Relaxed structures from a DFT study of SiMe3Cl adsorbed on chlorinated monoclinic HfO2(-111), with 2.3 terminal Cl and 6.9 bridging Cl per nm²

They can include metastable forms and reference structures, such as a clean host or a free molecule. Learned potentials proposed many of the starting structures, and made any amorphous part.

A slab (C3Cl25H9Hf36O60Si), relaxed in r2SCAN+rVV10 with the first 42 atoms held:
134
Lattice="11.8704 0 0 -4.9449 11.0328 0 0 0 32" pbc="T T F"
Cl 4.511 2.11 5
Cl -1.092 5.788 5.001
Cl 5.171 9.465 5
Cl -0.351 2.509 5.469
Cl 5.913 6.187 5.468
Cl 0.31 9.863 5.469
Cl 7.944 3.608 5.684
Cl 2.34 7.286 5.684
Cl -3.265 10.963 5.684
Cl 7.888 0.628 5.99
Cl 2.283 4.305 5.99
Cl -3.322 7.982 5.99
O 10.39 0.469 7.192
Hf 9.594 2.335 7.177
O 4.785 4.146 7.191
Hf 3.989 6.012 7.177
O -0.821 7.824 7.192
Hf -1.616 9.69 7.177
Hf 3.752 2.41 7.281
Hf -1.853 6.087 7.281
Hf 4.412 9.765 7.281
O 4.139 0.48 7.472
O -1.466 4.158 7.473
O 4.799 7.835 7.473
Hf 6.124 0.074 7.667
Hf 0.519 3.752 7.667
Hf 6.784 7.429 7.666
O 1.78 2.051 7.759
O 8.045 5.729 7.76
O 2.44 9.406 7.759
Hf 0.452 0.42 7.875
Hf 6.717 4.098 7.874
Hf 1.112 7.775 7.874
O 5.896 2.092 8.122
O 0.29 5.77 8.122
O 6.556 9.447 8.122
O -0.585 2.196 8.509
O 5.681 5.873 8.509
O 0.076 9.551 8.509
O 8.383 2.891 8.671
O 2.777 6.569 8.671
O -2.828 10.246 8.671
O 3.759 2.922 9.389
O -1.846 6.598 9.389
O 4.42 10.277 9.387
O 6.624 0.191 9.747
O 1.019 3.868 9.748
O 7.283 7.545 9.747
O 0.229 0.289 9.986
O 6.495 3.967 9.985
O 0.889 7.644 9.986
Hf 5.437 2.033 10.284
Hf -0.167 5.71 10.284
Hf 6.099 9.386 10.282
O 4.191 0.41 10.449
O -1.413 4.087 10.451
O 4.851 7.764 10.451
Hf -0.272 2.315 10.623
Hf 5.992 5.993 10.623
Hf 0.386 9.671 10.623
Hf 8.528 3.478 10.666
Hf 2.922 7.154 10.667
Hf -2.683 10.833 10.668
O 9.672 1.691 10.831
O 4.067 5.369 10.828
O -1.538 9.047 10.828
Hf 8.428 0.062 10.978
Hf 2.825 3.738 10.984
Hf -2.781 7.417 10.982
O 1.755 1.82 11.297
O 8.02 5.498 11.296
O 2.413 9.175 11.293
O 7.238 1.91 11.515
O 1.634 5.584 11.518
O -3.972 9.264 11.514
O 4.497 2.843 11.885
O -1.108 6.521 11.884
O 5.155 10.195 11.883
O -0.123 2.904 12.644
O 6.143 6.584 12.642
O 0.534 10.263 12.644
O -2.364 10.942 12.75
O 8.846 3.587 12.751
O 3.239 7.263 12.751
O 7.977 0.002 13.141
O 2.37 3.676 13.149
O -3.235 7.357 13.146
Hf 1.549 1.675 13.415
Hf 7.814 5.357 13.412
Hf 2.205 9.034 13.409
O 0.203 0.06 13.498
O 6.473 3.739 13.507
O 0.869 7.411 13.508
Hf 7.729 2.025 13.567
Hf 2.127 5.699 13.572
Hf -3.479 9.379 13.571
O 9.713 1.623 13.819
O 4.111 5.3 13.808
O -1.493 8.978 13.809
Hf 4.501 3.369 13.997
Hf -1.105 7.048 13.993
Hf 5.158 10.724 13.982
O 3.466 1.627 14.12
Hf -1.353 3.445 14.136
O -2.14 5.308 14.115
Hf 4.91 7.122 14.135
O 4.119 8.986 14.117
Hf -0.693 10.797 14.147
Cl 5.993 1.468 15.262
Cl 0.382 5.145 15.269
Cl 6.638 8.822 15.26
Cl 0.31 2.168 15.608
Cl 6.578 5.847 15.607
Cl 0.983 9.519 15.598
Cl 8.591 3.27 15.812
Cl 2.991 6.935 15.818
Cl -2.653 10.611 15.786
Cl 3.792 3.668 16.291
Cl -1.815 7.349 16.291
Cl 4.446 11.016 16.293
H 7.597 1.626 17.98
H 2.513 9.649 18.151
Cl 4.489 0.316 18.337
C 7.252 1.732 19.01
H 6.686 2.662 19.09
C 2.142 9.693 19.175
H 1.474 8.845 19.337
Si 6.222 0.27 19.511
H 8.138 1.814 19.645
H 3.001 9.583 19.843
C 5.654 0.391 21.276
H 5.101 1.316 21.448
H 0.058 10.588 21.537
H 6.511 0.377 21.955

A slab (C3Cl25H9Hf36O60Si), relaxed in r2SCAN+rVV10 with the first 42 atoms held:
134
Lattice="11.8704 0 0 -4.9449 11.0328 0 0 0 32" pbc="T T F"
Cl 4.511 2.11 5
Cl -1.092 5.788 5.001
Cl 5.171 9.465 5
Cl -0.351 2.509 5.469
Cl 5.913 6.187 5.468
Cl 0.31 9.863 5.469
Cl 7.944 3.608 5.684
Cl 2.34 7.286 5.684
Cl -3.265 10.963 5.684
Cl 7.888 0.628 5.99
Cl 2.283 4.305 5.99
Cl -3.322 7.982 5.99
O 10.39 0.469 7.192
Hf 9.594 2.335 7.177
O 4.785 4.146 7.191
Hf 3.989 6.012 7.177
O -0.821 7.824 7.192
Hf -1.616 9.69 7.177
Hf 3.752 2.41 7.281
Hf -1.853 6.087 7.281
Hf 4.412 9.765 7.281
O 4.139 0.48 7.472
O -1.466 4.158 7.473
O 4.799 7.835 7.473
Hf 6.124 0.074 7.667
Hf 0.519 3.752 7.667
Hf 6.784 7.429 7.666
O 1.78 2.051 7.759
O 8.045 5.729 7.76
O 2.44 9.406 7.759
Hf 0.452 0.42 7.875
Hf 6.717 4.098 7.874
Hf 1.112 7.775 7.874
O 5.896 2.092 8.122
O 0.29 5.77 8.122
O 6.556 9.447 8.122
O -0.585 2.196 8.509
O 5.681 5.873 8.509
O 0.076 9.551 8.509
O 8.383 2.891 8.671
O 2.777 6.569 8.671
O -2.828 10.246 8.671
O 3.76 2.922 9.388
O -1.845 6.599 9.388
O 4.42 10.276 9.389
O 6.625 0.19 9.748
O 1.018 3.868 9.747
O 7.284 7.546 9.747
O 0.229 0.289 9.986
O 6.495 3.966 9.986
O 0.889 7.644 9.985
Hf 5.438 2.033 10.284
Hf -0.167 5.71 10.284
Hf 6.099 9.387 10.283
O 4.192 0.409 10.451
O -1.414 4.087 10.452
O 4.852 7.765 10.45
Hf -0.273 2.315 10.622
Hf 5.992 5.994 10.624
Hf 0.388 9.669 10.622
Hf 8.527 3.476 10.667
Hf 2.922 7.155 10.668
Hf -2.682 10.832 10.666
O 9.672 1.691 10.829
O 4.067 5.369 10.828
O -1.538 9.046 10.829
Hf 8.428 0.061 10.982
Hf 2.824 3.741 10.981
Hf -2.782 7.417 10.98
O 1.755 1.821 11.294
O 8.018 5.497 11.295
O 2.416 9.174 11.296
O 7.238 1.907 11.518
O 1.633 5.587 11.514
O -3.972 9.264 11.516
O 4.497 2.845 11.883
O -1.11 6.519 11.884
O 5.158 10.197 11.886
O -0.123 2.905 12.643
O 6.139 6.584 12.645
O 0.54 10.259 12.641
O -2.365 10.941 12.749
O 8.844 3.584 12.751
O 3.241 7.264 12.75
O 2.37 3.68 13.146
O -3.234 7.357 13.143
O 3.031 11.031 13.146
Hf 1.549 1.679 13.41
Hf 7.81 5.356 13.412
Hf 2.209 9.029 13.414
O 0.209 0.061 13.505
O 6.474 3.733 13.507
O 0.863 7.413 13.501
Hf 7.732 2.02 13.572
Hf 2.126 5.701 13.572
Hf -3.478 9.378 13.569
O 9.717 1.62 13.81
O 4.113 5.3 13.809
O -1.494 8.978 13.809
Hf 4.501 3.371 13.992
Hf -1.108 7.047 13.988
Hf 5.162 10.721 13.988
O 3.467 1.63 14.108
Hf -1.356 3.443 14.135
O -2.145 5.306 14.116
Hf 4.913 7.119 14.148
O 4.125 8.982 14.121
Hf -0.692 10.8 14.132
Cl 5.985 1.466 15.267
Cl 0.372 5.142 15.263
Cl 6.649 8.829 15.263
Cl 0.312 2.164 15.608
Cl 6.59 5.848 15.601
Cl 0.968 9.521 15.606
Cl 8.592 3.258 15.814
Cl 2.955 6.931 15.789
Cl -2.612 10.623 15.806
Cl 3.785 3.667 16.288
Cl -1.833 7.345 16.289
Cl 4.428 11.024 16.287
H 6.881 10.553 17.856
H -3.804 9.301 18.27
Cl 5.2 7.641 18.371
C 7.326 9.992 18.68
H -4.019 10.703 19.324
H 4.19 10.695 19.297
Si 6.023 9.086 19.641
C 4.636 10.204 20.163
H 7.54 7.483 20.749
H 3.854 9.646 20.681
H 5.006 10.979 20.841
C 6.755 8.165 21.08
H 5.996 7.58 21.602
H 7.195 8.865 21.795

A slab (C3Cl25H9Hf36O60Si), relaxed in r2SCAN+rVV10 with the first 42 atoms held:
134
Lattice="11.8704 0 0 -4.9449 11.0328 0 0 0 32" pbc="T T F"
Cl 4.511 2.11 5
Cl -1.092 5.788 5.001
Cl 5.171 9.465 5
Cl -0.351 2.509 5.469
Cl 5.913 6.187 5.468
Cl 0.31 9.863 5.469
Cl 7.944 3.608 5.684
Cl 2.34 7.286 5.684
Cl -3.265 10.963 5.684
Cl 7.888 0.628 5.99
Cl 2.283 4.305 5.99
Cl -3.322 7.982 5.99
O 10.39 0.469 7.192
Hf 9.594 2.335 7.177
O 4.785 4.146 7.191
Hf 3.989 6.012 7.177
O -0.821 7.824 7.192
Hf -1.616 9.69 7.177
Hf 3.752 2.41 7.281
Hf -1.853 6.087 7.281
Hf 4.412 9.765 7.281
O 4.139 0.48 7.472
O -1.466 4.158 7.473
O 4.799 7.835 7.473
Hf 6.124 0.074 7.667
Hf 0.519 3.752 7.667
Hf 6.784 7.429 7.666
O 1.78 2.051 7.759
O 8.045 5.729 7.76
O 2.44 9.406 7.759
Hf 0.452 0.42 7.875
Hf 6.717 4.098 7.874
Hf 1.112 7.775 7.874
O 5.896 2.092 8.122
O 0.29 5.77 8.122
O 6.556 9.447 8.122
O -0.585 2.196 8.509
O 5.681 5.873 8.509
O 0.076 9.551 8.509
O 8.383 2.891 8.671
O 2.777 6.569 8.671
O -2.828 10.246 8.671
O 3.76 2.922 9.387
O -1.846 6.6 9.389
O 4.42 10.276 9.388
O 6.623 0.19 9.747
O 1.019 3.869 9.747
O 7.284 7.545 9.748
O 0.229 0.288 9.986
O 6.495 3.967 9.985
O 0.89 7.645 9.985
Hf 5.44 2.032 10.282
Hf -0.168 5.711 10.284
Hf 6.099 9.388 10.284
O -1.413 4.087 10.449
O 4.191 0.41 10.45
O 4.853 7.764 10.451
Hf -0.274 2.317 10.623
Hf 5.994 5.993 10.623
Hf 0.387 9.67 10.623
Hf 8.527 3.478 10.667
Hf 2.923 7.156 10.666
Hf -2.683 10.832 10.667
O 9.672 1.692 10.828
O 4.067 5.369 10.83
O -1.538 9.047 10.829
Hf 8.43 0.062 10.981
Hf 2.823 3.74 10.978
Hf -2.781 7.416 10.984
O 1.753 1.821 11.293
O 8.02 5.498 11.297
O 2.415 9.176 11.296
O 7.239 1.909 11.513
O 1.633 5.588 11.515
O -3.971 9.262 11.518
O 4.495 2.841 11.883
O -1.109 6.52 11.885
O 5.158 10.2 11.883
O -0.126 2.908 12.644
O 6.143 6.582 12.643
O 0.538 10.262 12.642
O 8.847 3.587 12.75
O 3.241 7.264 12.749
O -2.366 10.941 12.751
O 7.976 0.003 13.146
O 2.372 3.68 13.141
O -3.235 7.354 13.15
Hf 1.545 1.679 13.409
Hf 7.814 5.352 13.415
Hf 2.208 9.035 13.412
O 0.209 0.056 13.507
O 6.468 3.737 13.497
O 0.868 7.417 13.507
Hf 7.731 2.024 13.57
Hf 2.125 5.703 13.566
Hf -3.478 9.376 13.572
O 9.717 1.623 13.809
O 4.108 5.301 13.818
O -1.494 8.978 13.808
Hf 4.497 3.37 13.982
Hf -1.104 7.047 13.997
Hf 5.161 10.726 13.992
O 3.458 1.631 14.117
Hf -1.353 3.443 14.148
O -2.14 5.306 14.121
Hf 4.913 7.123 14.134
O 4.126 8.986 14.112
Hf -0.696 10.8 14.134
Cl 5.977 1.468 15.259
Cl 0.388 5.145 15.262
Cl 6.647 8.823 15.268
Cl 0.323 2.165 15.599
Cl 6.574 5.845 15.607
Cl 0.973 9.525 15.606
Cl 8.555 3.256 15.785
Cl 2.986 6.951 15.808
Cl -2.614 10.613 15.818
Cl 3.782 3.663 16.292
Cl -1.809 7.346 16.292
Cl 4.448 11.025 16.29
H 1.964 5.34 17.921
H 1.829 2.363 18.232
Cl -1.143 3.997 18.34
C 1.58 5.521 18.926
H 0.98 6.433 18.906
C 1.494 2.466 19.266
H 0.863 1.61 19.511
Si 0.587 4.068 19.515
H 2.441 5.691 19.579
H 2.381 2.431 19.905
C 0.018 4.279 21.272
H -0.553 5.202 21.389
H -0.617 3.448 21.583
H 0.875 4.323 21.948

A slab (C3Cl25H9Hf36O60Si), relaxed in r2SCAN+rVV10 with the first 42 atoms held:
134
Lattice="11.8704 0 0 -4.9449 11.0328 0 0 0 32" pbc="T T F"
Cl 4.511 2.11 5
Cl -1.092 5.788 5.001
Cl 5.171 9.465 5
Cl -0.351 2.509 5.469
Cl 5.913 6.187 5.468
Cl 0.31 9.863 5.469
Cl 7.944 3.608 5.684
Cl 2.34 7.286 5.684
Cl -3.265 10.963 5.684
Cl 7.888 0.628 5.99
Cl 2.283 4.305 5.99
Cl -3.322 7.982 5.99
O 10.39 0.469 7.192
Hf 9.594 2.335 7.177
O 4.785 4.146 7.191
Hf 3.989 6.012 7.177
O -0.821 7.824 7.192
Hf -1.616 9.69 7.177
Hf 3.752 2.41 7.281
Hf -1.853 6.087 7.281
Hf 4.412 9.765 7.281
O 4.139 0.48 7.472
O -1.466 4.158 7.473
O 4.799 7.835 7.473
Hf 6.124 0.074 7.667
Hf 0.519 3.752 7.667
Hf 6.784 7.429 7.666
O 1.78 2.051 7.759
O 8.045 5.729 7.76
O 2.44 9.406 7.759
Hf 0.452 0.42 7.875
Hf 6.717 4.098 7.874
Hf 1.112 7.775 7.874
O 5.896 2.092 8.122
O 0.29 5.77 8.122
O 6.556 9.447 8.122
O -0.585 2.196 8.509
O 5.681 5.873 8.509
O 0.076 9.551 8.509
O 8.383 2.891 8.671
O 2.777 6.569 8.671
O -2.828 10.246 8.671
O 3.759 2.922 9.389
O -1.845 6.598 9.389
O 4.42 10.277 9.387
O 6.624 0.191 9.748
O 1.019 3.868 9.748
O 7.284 7.545 9.747
O 0.23 0.29 9.986
O 6.495 3.967 9.985
O 0.889 7.643 9.986
Hf 5.438 2.033 10.284
Hf -0.166 5.71 10.283
Hf 6.098 9.387 10.284
O 4.191 0.409 10.449
O -1.413 4.087 10.451
O 4.851 7.764 10.45
Hf -0.272 2.315 10.623
Hf 5.992 5.993 10.622
Hf 0.387 9.671 10.623
Hf 8.528 3.478 10.666
Hf 2.922 7.154 10.667
Hf -2.683 10.832 10.668
O 9.672 1.692 10.829
O 4.067 5.369 10.828
O -1.538 9.046 10.829
Hf 8.429 0.062 10.98
Hf 2.825 3.738 10.983
Hf -2.783 7.418 10.98
O 1.754 1.819 11.298
O 8.02 5.498 11.296
O 2.414 9.175 11.293
O 7.239 1.91 11.515
O 1.633 5.584 11.518
O -3.972 9.264 11.515
O 4.496 2.841 11.885
O -1.109 6.52 11.884
O 5.156 10.197 11.883
O -0.123 2.905 12.644
O 6.144 6.586 12.642
O 0.532 10.261 12.643
O 8.847 3.588 12.75
O 3.239 7.263 12.75
O -2.364 10.94 12.751
O 7.976 0.002 13.142
O 2.37 3.677 13.148
O -3.233 7.358 13.145
Hf 1.547 1.675 13.415
Hf 7.812 5.356 13.412
Hf 2.207 9.034 13.408
O 0.204 0.059 13.504
O 6.474 3.741 13.504
O 0.868 7.411 13.505
Hf 7.73 2.025 13.568
Hf 2.128 5.698 13.572
Hf -3.478 9.38 13.572
O 9.714 1.623 13.812
O 4.112 5.3 13.806
O -1.493 8.977 13.819
Hf 4.501 3.368 13.995
Hf -1.104 7.046 13.983
Hf 5.157 10.725 13.99
O 3.462 1.627 14.119
Hf -1.355 3.444 14.137
O -2.143 5.308 14.119
Hf 4.91 7.121 14.134
O 4.121 8.984 14.114
Hf -0.691 10.799 14.146
Cl 5.989 1.472 15.257
Cl 0.38 5.148 15.267
Cl 6.641 8.819 15.263
Cl 0.31 2.169 15.608
Cl 6.577 5.844 15.607
Cl 0.993 9.53 15.594
Cl 8.59 3.259 15.812
Cl 2.987 6.935 15.814
Cl -2.645 10.611 15.796
Cl 3.781 3.667 16.286
Cl -1.818 7.341 16.294
Cl 4.443 11.016 16.29
H 0.379 8.141 18.077
Cl 4.72 0.523 18.347
H -2.466 9.093 18.601
H 1.761 8.95 18.835
C 0.751 8.572 19.008
C -2.16 9.376 19.61
Si -0.381 9.909 19.631
H 0.812 7.768 19.746
H -2.816 10.175 19.957
H -2.305 8.508 20.259
C 0.148 10.513 21.308
H 1.181 10.865 21.287
H 4.463 0.304 21.646
H 0.079 9.708 22.044
